Relaxed surfaces of VAl23S22Te14 (P1)

Miller indices refer to the conventional cell with roughly a = 10.1 Å, b = 15.9 Å, c = 10.2 Å, alpha = 71.2°, beta = 90.0°, gamma = 90.0°. A slab's termination, or an adsorbate's site, needn't be the most stable one. Unless it was free, the lattice is the bulk crystal's, which may come from another functional.

A (010) slab with N added as an adsorbate (Al23NS22Te14V, net moment 1 μB), relaxed in r2SCAN with the first 49 atoms held:
61
Lattice="10.1517 0 0 -0.0024 10.3059 0 0 0 29.7806" pbc="T T F"
Te 4.756 1.343 5.857
Te 9.139 3.139 5.858
S 9.04 7.227 6.912
Al 6.9 2.521 7.039
S 6.257 4.764 7.45
Al 8.566 5.093 7.395
S 1.273 9.954 7.43
Al 3.523 0.075 7.583
Al 0.701 7.758 7.923
Te 2.574 6.172 8.549
Te 7.473 0.911 8.968
Al 6.542 5.163 9.65
Al 1.446 10.288 9.718
S 8.839 4.855 9.776
S 3.742 9.956 9.804
S 1.204 2.25 9.933
S 6.273 7.422 9.895
Al 9.065 2.583 10.002
Al 3.972 7.703 10.038
Te 5.111 3.583 11.094
Te 0.001 8.701 11.117
Al 1.099 2.565 12.212
Al 6.188 7.724 12.193
S 8.953 2.265 12.302
S 3.892 7.414 12.326
S 1.349 4.827 12.408
S 6.428 9.995 12.4
Al 3.65 5.149 12.514
Al 8.723 10.302 12.514
Te 2.564 0.981 13.598
Te 7.61 6.13 13.613
Al 6.54 0.004 14.693
Al 1.434 5.129 14.699
S 3.74 4.84 14.805
S 8.828 9.988 14.808
S 6.318 2.276 14.915
S 1.193 7.395 14.866
Al 4.018 2.579 14.982
Al 9.049 7.716 15.021
Te 5.107 8.704 16.085
Te 10.13 3.585 16.15
Al 1.132 7.718 17.146
Al 6.185 2.591 17.214
S 3.895 2.269 17.259
S 8.984 7.427 17.321
S 1.366 9.974 17.331
Al 3.661 0.003 17.463
S 6.397 4.86 17.479
Al 8.697 5.171 17.594
Te 2.575 5.995 18.396
Te 7.668 0.974 18.527
Al 4.2 7.559 19.493
S 3.86 9.785 19.717
V 1.505 10.067 19.676
S 8.942 4.942 19.834
Al 6.628 5.001 19.809
N 0.777 8.788 20.135
Al 8.741 2.681 20.246
S 5.924 6.924 20.628
Te 0.847 1.892 21.075
Te 6.215 2.756 21.117
